Relaxed surfaces of Cu3ScO6 (C2/m)

Miller indices refer to the conventional cell with roughly a = 5.7 Å, b = 8.2 Å, c = 5.6 Å, beta = 120.7°. A slab's termination, or an adsorbate's site, needn't be the most stable one. Unless it was free, the lattice is the bulk crystal's, which may come from another functional.

A (10-1) slab (15 Cu, 30 O and 5 Sc atoms), relaxed in r2SCAN:
50
Lattice="5.7223 0 0 0 8.0859 0 0 0 25.792" pbc="T T F"
O 2.842 2.744 7.587
Cu 4.108 4.043 7.593
O 2.842 5.342 7.587
O 5.373 2.746 7.658
O 5.373 5.339 7.658
O 2.964 0 7.806
Cu 4.109 1.372 7.776
Cu 4.109 6.714 7.776
Sc 1.215 4.043 7.966
O 5.242 0 8.156
O 1.45 4.043 10.032
O 1.357 1.322 10.24
O 1.357 6.763 10.24
Cu 2.607 0 10.303
Sc 5.462 0 10.322
Cu 2.611 2.667 10.363
Cu 2.611 5.418 10.363
O 3.852 1.32 10.471
O 3.852 6.765 10.471
O 3.754 4.043 10.698
O 5.638 0 12.538
O 5.524 2.731 12.819
O 5.524 5.354 12.819
Cu 1.051 1.37 12.896
Cu 1.051 4.043 12.896
Sc 3.912 4.043 12.896
Cu 1.051 6.716 12.896
O 2.3 2.731 12.973
O 2.3 5.354 12.973
O 2.186 0 13.254
O 4.07 4.043 15.094
O 3.972 1.32 15.321
O 3.972 6.765 15.321
Cu 5.213 2.667 15.429
Cu 5.213 5.418 15.429
Sc 2.362 0 15.47
Cu 5.216 0 15.489
O 0.745 1.322 15.552
O 0.745 6.763 15.552
O 0.652 4.043 15.76
O 2.581 0 17.636
Sc 0.886 4.043 17.826
O 4.86 0 17.987
Cu 3.715 1.372 18.016
Cu 3.715 6.714 18.016
O 2.451 2.746 18.134
O 2.451 5.339 18.134
O 4.982 2.744 18.205
Cu 3.716 4.043 18.199
O 4.982 5.342 18.205

A (131) slab (18 Cu, 36 O and 6 Sc atoms), relaxed in r2SCAN:
60
Lattice="6.3399 0 0 2.5712 9.4902 0 0 0 25.0774" pbc="T T F"
O 5.667 8.239 7.036
O 4.228 0.993 7.353
Cu 7.371 8.726 7.398
O 4.388 5.808 7.726
O 7.765 6.954 7.674
Cu 5.852 1.683 7.833
O 1.197 2.331 7.777
Cu 5.98 6.535 7.791
O 2.75 9.388 7.757
Sc 2.318 0.498 7.902
O 5.503 3.027 9.004
O 6.447 5.541 9.241
Cu 0.932 3.268 9.374
Sc 4.458 4.837 9.434
Cu 7.999 6.528 9.536
O 2.662 3.767 9.598
O 7.288 8.776 9.742
Cu 2.659 9.292 9.666
O 1.864 0.263 9.769
O 3.463 6.836 9.845
O 7.191 3.306 11.246
Cu 2.575 3.888 11.41
O 8.051 6.521 11.378
O 2.619 9.448 11.461
Cu 1.771 0.553 11.579
O 4.26 4.545 11.552
Cu 3.473 6.957 11.662
Sc 7.091 8.478 11.749
O 3.519 0.966 11.787
O 5.211 7.626 11.852
O 2.516 3.912 13.226
O 1.638 1.081 13.29
Sc 6.977 3.06 13.329
Cu 4.255 4.581 13.416
Cu 3.385 1.495 13.498
O 3.468 6.992 13.525
O 5.109 2.089 13.617
O 6.017 5.017 13.699
Cu 5.153 7.649 13.667
O 6.876 8.232 13.831
O 4.265 4.702 15.232
O 3.292 1.785 15.308
O 6.78 2.762 15.335
Cu 5.068 2.246 15.411
Cu 6.068 5.009 15.541
O 5.066 7.77 15.48
Sc 3.269 6.701 15.643
Cu 6.796 8.27 15.703
O 7.62 5.997 15.836
O 8.565 8.511 16.073
Cu 5.644 0.365 17.244
Sc 2.839 1.55 17.175
O 4.977 2.15 17.321
Cu 1.748 5.002 17.286
O 6.531 9.207 17.301
O 6.303 4.584 17.404
O 3.339 5.73 17.352
O 0.928 1.055 17.724
Cu 6.696 2.812 17.68
O 2.06 3.298 18.042

A (100) slab (15 Cu, 30 O and 5 Sc atoms), relaxed in r2SCAN:
50
Lattice="5.7275 0 0 0 8.0859 0 0 0 27.2359" pbc="T T F"
O 5.198 0 7.581
O 5.306 2.651 7.728
O 5.306 5.435 7.728
Cu 4.231 1.388 8.345
Cu 4.231 6.697 8.345
Cu 4.463 4.043 8.499
Sc 1.155 0 8.749
O 3.103 0 8.766
O 3.511 2.734 9.397
O 3.511 5.351 9.397
O 0.731 1.316 10.164
O 0.753 4.043 10.231
O 0.731 6.77 10.164
Sc 2.81 4.043 10.887
Cu 5.673 2.68 11.116
Cu 5.673 5.406 11.116
Cu 0.044 0 11.201
O 4.758 4.043 11.881
O 5.021 1.33 12.176
O 5.021 6.756 12.176
O 2.147 2.748 12.494
O 2.147 5.338 12.494
O 2.372 0 12.755
Sc 4.425 0 13.618
Cu 1.561 1.389 13.618
Cu 1.561 4.043 13.618
Cu 1.561 6.697 13.618
O 0.75 0 14.481
O 0.975 2.748 14.742
O 0.975 5.338 14.742
O 3.829 1.33 15.06
O 3.829 6.756 15.06
O 4.091 4.043 15.355
Cu 3.078 0 16.035
Cu 3.177 2.68 16.12
Cu 3.177 5.406 16.12
Sc 0.312 4.043 16.349
O 2.369 4.043 17.005
O 2.391 1.316 17.072
O 2.391 6.77 17.072
O 5.338 2.734 17.839
O 5.338 5.351 17.839
O 0.019 0 18.47
Sc 1.967 0 18.487
Cu 4.386 4.043 18.737
Cu 4.618 1.388 18.891
Cu 4.618 6.697 18.891
O 3.543 2.651 19.508
O 3.543 5.435 19.508
O 3.651 0 19.655

A (20-1) slab (24 Cu, 48 O and 8 Sc atoms), relaxed in r2SCAN:
80
Lattice="8.0859 0 0 0 9.7671 0 0 0 26.8502" pbc="T T F"
O 1.347 3.907 8.175
O 6.738 3.907 8.175
O 4.043 3.688 8.599
O 2.753 8.825 8.578
O 5.333 8.825 8.578
Cu 4.043 0.348 8.717
Cu 0 4.92 8.746
O 0 8.776 8.768
Cu 2.655 4.852 8.898
Cu 5.43 4.852 8.898
Cu 1.352 0.191 9.022
Cu 6.734 0.191 9.022
O 2.704 1.398 9.338
O 5.382 1.398 9.338
O 1.336 6.032 9.425
O 6.75 6.032 9.425
O 0 1.233 9.506
O 4.043 5.827 9.585
Sc 4.043 7.744 9.672
Sc 0 7.319 10.32
Sc 4.043 2.536 10.426
O 1.325 8.593 11.393
O 6.761 8.593 11.393
O 2.719 3.772 11.462
O 5.367 3.772 11.462
O 0 3.773 11.627
O 4.043 8.552 11.575
Cu 1.374 4.938 11.904
Cu 6.712 4.938 11.904
Cu 0 9.703 11.95
Cu 2.659 9.749 11.914
Cu 5.426 9.749 11.914
Cu 4.043 4.896 11.98
O 4.043 1.149 12.143
O 0 6.093 12.161
O 1.305 1.056 12.545
O 6.781 1.056 12.545
O 2.736 6.059 12.468
O 5.35 6.059 12.468
Sc 0 2.478 13.304
Sc 4.043 7.274 13.546
O 2.738 8.696 14.305
O 5.348 8.696 14.305
O 1.307 3.693 14.383
O 6.779 3.693 14.383
O 4.043 3.659 14.69
O 0 8.603 14.707
Cu 1.383 0.003 14.936
Cu 4.043 0.049 14.9
Cu 6.702 0.003 14.936
Cu 2.669 4.814 14.946
Cu 5.417 4.814 14.946
Cu 0 4.856 14.87
O 4.043 5.979 15.223
O 0 1.2 15.275
O 1.324 5.98 15.388
O 6.762 5.98 15.388
O 2.718 1.159 15.457
O 5.368 1.159 15.457
Sc 0 7.216 16.424
Sc 4.043 2.433 16.53
Sc 0 2.009 17.178
O 0 3.925 17.266
O 4.043 8.519 17.344
O 2.707 3.72 17.425
O 5.379 3.72 17.425
O 1.339 8.354 17.513
O 6.747 8.354 17.513
Cu 2.691 9.561 17.828
Cu 5.395 9.561 17.828
Cu 1.388 4.9 17.952
Cu 6.698 4.9 17.952
O 4.043 0.976 18.083
Cu 4.043 4.832 18.105
Cu 0 9.404 18.133
O 1.29 0.927 18.272
O 6.796 0.927 18.272
O 0 6.064 18.252
O 2.695 5.845 18.675
O 5.39 5.845 18.675

A (11-1) slab (9 Cu, 18 O and 3 Sc atoms), relaxed in r2SCAN with the first 10 atoms held:
30
Lattice="5.027 0 0 -1.7726 5.4409 0 0 0 27.4007" pbc="T T F"
Cu 2.45 1.903 11.763
O 1.702 0.346 12.416
O 1.014 2.749 12.559
Cu 0.302 1.204 13.188
Sc -0.584 3.924 13.188
O 2.845 5.099 13.816
O 3.93 2.061 13.96
Cu 3.182 0.504 14.612
O 0.483 4.443 15.051
O 1.9 1.286 15.638
O 2.064 4.869 7.798
O 3.05 2.433 7.982
Cu -1.322 4.355 8.387
Cu 1.509 3.253 8.464
Sc 2.8 0.719 8.972
O 0.907 1.689 9.227
O 0.19 4.167 9.381
Cu -0.362 2.58 10.281
O 3.735 1.056 10.766
O 3.396 3.401 11.341
Cu -0.788 5.226 16.098
O 3.513 3.671 16.755
O 4.62 0.643 16.969
Sc 2.916 1.8 17.474
Cu 2.121 4.529 17.549
O 1.376 2.953 18.05
O 0.724 5.405 18.327
Cu -0.006 3.792 18.876
O 3.824 2.578 19.48
O 3.459 3.875 19.784
